Relaxed surfaces of RuSbS (P21/c)

Miller indices refer to the conventional cell with roughly a = 6.3 Å, b = 6.2 Å, c = 6.3 Å, beta = 111.7°. A slab's termination, or an adsorbate's site, needn't be the most stable one. Unless it was free, the lattice is the bulk crystal's, which may come from another functional.

A (010) slab (8 Ru, 8 S and 8 Sb atoms), relaxed in RPBE:
24
Lattice="6.2953 0 0 -2.3245 5.8623 0 0 0 25.4049" pbc="T T F"
S 0.224 1.957 7.24
Sb 1.972 5.122 7.155
Ru -0.34 4.022 8.096
Ru 4.422 1.764 8.255
Sb 1.953 0.748 8.786
S 3.761 3.978 8.842
S 4.942 1.019 10.296
Sb 0.75 3.69 10.374
Ru 3.132 4.717 11.074
Ru 0.81 1.157 11.218
Sb 3.204 2.179 11.954
S -1.005 4.822 11.977
S 0.157 1.891 13.428
Sb 2.042 5.11 13.45
Ru -0.352 4.088 14.187
Ru 4.294 1.785 14.33
Sb 1.912 0.759 15.031
S 3.78 3.95 15.109
S 4.923 1.046 16.563
Sb 0.791 3.679 16.618
Ru 3.26 4.695 17.15
Ru 0.822 1.091 17.309
Sb 3.134 2.191 18.25
S -0.938 4.888 18.165

A (010) slab with CO added as an adsorbate (1 C, 1 O, 8 Ru, 8 S and 8 Sb atoms), relaxed in RPBE with the first 12 atoms held:
26
Lattice="6.2953 0 0 -2.3245 5.8623 0 0 0 25.4049" pbc="T T F"
Sb 1.972 5.122 5.905
S 0.224 1.957 5.99
Ru -0.34 4.022 6.846
Ru 4.422 1.764 7.005
Sb 1.953 0.748 7.536
S 3.761 3.978 7.592
S 4.942 1.019 9.046
Sb 0.75 3.69 9.124
Ru 3.132 4.717 9.824
Ru 0.81 1.157 9.968
Sb 3.204 2.179 10.704
S -1.005 4.822 10.727
S 0.155 1.889 12.168
Sb 2.055 5.102 12.218
Ru -0.356 4.084 12.93
Ru 4.293 1.787 13.081
Sb 1.912 0.756 13.782
S 3.784 3.969 13.838
S 4.904 1.072 15.313
Sb 0.727 3.655 15.374
Ru 0.802 1.064 16.039
Ru 3.13 4.688 16.13
S -0.919 4.872 16.927
Sb 3.127 2.089 17.032
C 2.548 4.978 17.889
O 2.254 5.111 19.008
